Relaxed structures: P63/mmc Hf3Al3C5(0001) on R-3m CuInO2(11-20)

7 cells of Hf3Al3C5(0001) on 2 of CuInO2(11-20), with [1-100] along [1-100]; the film is strained by +3.9% and −4.3% in the plane and +0.3% along its normal. The learned potential PET-MAD placed the film on the substrate, for up to three pairs of terminations. DFT then relaxed up to 6 Å on each side of the interface, with the rest of the substrate held and the rest of the film rigid, and the same atoms of each slab alone.

The interface (21 Al, 35 C, 28 Cu, 21 Hf, 28 In and 56 O atoms), relaxed in r2SCAN+rVV10:
189
Lattice="5.7145 0 0 -1.9048 11.572 0 0 0 50.4" pbc="T T F"
O 2.681 1.81 7.513
O 4.939 3.952 7.502
O -1.129 7.596 7.513
O 1.13 9.738 7.502
In 0.952 2.88 7.598
Cu 4.762 5.774 7.631
In 2.857 8.666 7.598
Cu 0.952 11.56 7.631
In 3.81 2.888 9.029
In 0 8.674 9.029
O -0.039 1.803 9.174
O 1.943 3.97 9.168
Cu 1.902 5.779 9.245
O 1.866 7.589 9.174
O 3.848 9.756 9.168
Cu 3.807 11.565 9.245
O 4.761 3.953 10.749
Cu -0.948 5.783 10.741
O 0.951 9.739 10.749
Cu 0.957 11.569 10.741
O 2.86 1.829 10.752
In 0.953 2.891 10.781
O -0.95 7.615 10.752
In 2.858 8.677 10.781
Cu 0 0 12.397
O 0 1.831 12.397
In 3.81 2.893 12.397
O 1.905 3.955 12.397
Cu 1.905 5.786 12.397
O 1.905 7.617 12.397
In 0 8.679 12.397
O 3.81 9.741 12.397
Cu 2.857 0 14.046
O 2.857 1.831 14.046
In 0.952 2.893 14.046
O 4.762 3.955 14.046
Cu -0.952 5.786 14.046
O -0.952 7.617 14.046
In 2.857 8.679 14.046
O 0.952 9.741 14.046
Cu 0 0 15.696
O 0 1.831 15.696
In 3.81 2.893 15.696
O 1.905 3.955 15.696
Cu 1.905 5.786 15.696
O 1.905 7.617 15.696
In 0 8.679 15.696
O 3.81 9.741 15.696
Cu 2.857 0 17.346
O 2.857 1.831 17.346
In 0.952 2.893 17.346
O 4.762 3.955 17.346
Cu -0.952 5.786 17.346
O -0.952 7.617 17.346
In 2.857 8.679 17.346
O 0.952 9.741 17.346
Cu 0 0 18.995
O 0 1.831 18.995
In 3.81 2.893 18.995
O 1.905 3.955 18.995
Cu 1.905 5.786 18.995
O 1.905 7.617 18.995
In 0 8.679 18.995
O 3.81 9.741 18.995
Cu 2.857 0 20.645
O 2.857 1.831 20.645
In 0.952 2.893 20.645
O 4.762 3.955 20.645
Cu -0.952 5.786 20.645
O -0.952 7.617 20.645
In 2.857 8.679 20.645
O 0.952 9.741 20.645
Cu 0 0 22.295
O 0 1.831 22.295
In 3.81 2.893 22.295
O 1.905 3.955 22.295
Cu 1.905 5.786 22.295
O 1.905 7.617 22.295
In 0 8.679 22.295
O 3.81 9.741 22.295
Cu 2.857 0 23.944
O 2.857 1.831 23.944
In 0.952 2.893 23.944
O 4.762 3.955 23.944
Cu -0.952 5.786 23.944
O -0.952 7.617 23.944
In 2.857 8.679 23.944
O 0.952 9.741 23.944
In 0 8.595 25.536
O -0.014 1.844 25.625
In 3.811 2.973 25.555
O 1.865 3.999 25.625
O 3.826 9.744 25.646
Cu 0.044 0.009 25.688
Cu 1.937 5.812 25.678
O 1.962 7.627 25.655
O 2.725 1.766 26.885
Cu 0.754 11.497 26.864
O 0.926 9.678 27.076
O -1.024 7.557 27.21
In 0.927 2.906 27.296
O 4.746 3.877 27.317
Cu 4.67 5.711 27.336
In 2.885 8.805 27.364
Cu 2.099 5.653 28.544
Cu -1.567 11.552 28.607
In 3.677 2.155 28.696
In 0.082 8.646 28.698
O 2.026 3.818 28.973
O 2.061 7.488 28.983
O 2.803 10.327 29.004
O 1.746 1.031 29.204
Al 1.983 3.889 30.807
Al 2.264 7.264 30.813
Al 2.576 10.477 30.785
Al 1.733 0.633 30.913
Al 4.772 2.251 31.004
Al -0.719 5.576 30.984
Al -0.489 8.908 31.081
C 0.112 3.907 31.631
C 3.083 5.562 31.558
C 5.544 0.568 31.699
C 2.83 2.287 31.745
C 0.363 7.181 31.681
C 3.329 8.849 31.714
C 0.678 10.547 31.685
Hf 3.663 0.652 33.163
Hf 0.964 2.32 33.19
Hf 3.913 3.944 33.176
Hf 1.218 5.624 33.181
Hf 4.202 7.28 33.201
Hf 1.508 8.945 33.175
Hf -1.244 10.603 33.196
C 1.754 0.638 34.443
C 4.75 2.295 34.431
C 2.028 3.945 34.43
C -0.686 5.59 34.429
C 2.296 7.237 34.428
C -0.424 8.896 34.429
C 2.571 10.551 34.444
Hf 5.57 0.642 35.806
Hf 2.851 2.288 35.81
Hf 0.127 3.943 35.803
Hf 3.123 5.594 35.802
Hf 0.401 7.25 35.808
Hf 3.392 8.907 35.812
Hf 0.672 10.56 35.805
C 3.675 0.643 37.146
C 0.954 2.296 37.146
C 3.947 3.95 37.146
C 1.226 5.603 37.146
C 4.219 7.256 37.146
C 1.498 8.909 37.146
C -1.223 10.562 37.146
Hf 1.767 0.616 38.439
Hf 4.76 2.269 38.439
Hf 2.039 3.922 38.439
Hf -0.682 5.575 38.439
Hf 2.311 7.228 38.439
Hf -0.41 8.881 38.439
Hf 2.583 10.534 38.439
C 5.59 0.65 39.836
C 2.868 2.303 39.836
C 0.147 3.956 39.836
C 3.14 5.609 39.836
C 0.419 7.262 39.836
C 3.413 8.916 39.836
C 0.691 10.569 39.836
Al 3.69 0.645 40.737
Al 0.969 2.298 40.737
Al 3.962 3.952 40.737
Al 1.241 5.605 40.737
Al 4.234 7.258 40.737
Al 1.513 8.911 40.737
Al -1.208 10.564 40.737
C 3.689 0.616 42.7
C 0.967 2.269 42.7
C 3.961 3.922 42.7
C 1.239 5.575 42.7
C 4.233 7.228 42.7
C 1.512 8.882 42.7
C -1.21 10.535 42.7
Al 5.6 0.685 42.919
Al 2.878 2.338 42.919
Al 0.157 3.991 42.919
Al 3.151 5.644 42.919
Al 0.429 7.297 42.919
Al 3.423 8.95 42.919
Al 0.701 10.604 42.919

The strained slab of P63/mmc Hf3Al3C5(0001) alone (21 Al, 35 C and 21 Hf atoms), relaxed in r2SCAN+rVV10:
77
Lattice="5.7145 0 0 -1.9048 11.572 0 0 0 25.6" pbc="T T F"
Al 1.722 0.614 6.806
Al 4.716 2.267 6.805
Al 1.995 3.92 6.806
Al -0.727 5.573 6.805
Al 2.267 7.226 6.806
Al -0.455 8.88 6.806
Al 2.539 10.533 6.805
C 5.53 0.585 7.447
C 2.809 2.237 7.447
C 0.088 3.891 7.446
C 3.081 5.544 7.446
C 0.36 7.197 7.445
C 3.353 8.85 7.447
C 0.632 10.503 7.445
Hf 3.66 0.672 9.059
Hf 0.938 2.325 9.059
Hf 3.932 3.978 9.059
Hf 1.21 5.631 9.059
Hf 4.204 7.285 9.059
Hf 1.483 8.938 9.059
Hf -1.239 10.591 9.059
C 1.746 0.63 10.266
C 4.739 2.283 10.266
C 2.018 3.936 10.266
C -0.703 5.589 10.266
C 2.29 7.243 10.266
C -0.431 8.896 10.266
C 2.562 10.549 10.266
Hf 5.562 0.632 11.648
Hf 2.84 2.285 11.648
Hf 0.119 3.938 11.648
Hf 3.113 5.591 11.648
Hf 0.391 7.245 11.648
Hf 3.385 8.898 11.648
Hf 0.664 10.551 11.648
C 3.662 0.628 12.982
C 0.94 2.281 12.982
C 3.934 3.934 12.982
C 1.212 5.588 12.982
C 4.206 7.241 12.982
C 1.485 8.894 12.982
C -1.237 10.547 12.982
Hf 1.753 0.601 14.275
Hf 4.747 2.254 14.275
Hf 2.025 3.907 14.275
Hf -0.696 5.56 14.275
Hf 2.297 7.213 14.275
Hf -0.424 8.866 14.275
Hf 2.57 10.519 14.275
C 5.576 0.635 15.672
C 2.855 2.288 15.672
C 0.134 3.941 15.672
C 3.127 5.594 15.672
C 0.406 7.248 15.672
C 3.399 8.901 15.672
C 0.678 10.554 15.672
Al 3.676 0.63 16.573
Al 0.955 2.283 16.573
Al 3.949 3.937 16.573
Al 1.228 5.59 16.573
Al 4.221 7.243 16.573
Al 1.5 8.896 16.573
Al -1.222 10.549 16.573
C 3.675 0.601 18.537
C 0.954 2.254 18.537
C 3.947 3.907 18.537
C 1.226 5.56 18.537
C 4.219 7.213 18.537
C 1.498 8.867 18.537
C -1.223 10.52 18.537
Al 5.586 0.67 18.756
Al 2.865 2.323 18.756
Al 0.144 3.976 18.756
Al 3.137 5.629 18.756
Al 0.416 7.282 18.756
Al 3.409 8.935 18.756
Al 0.688 10.588 18.756
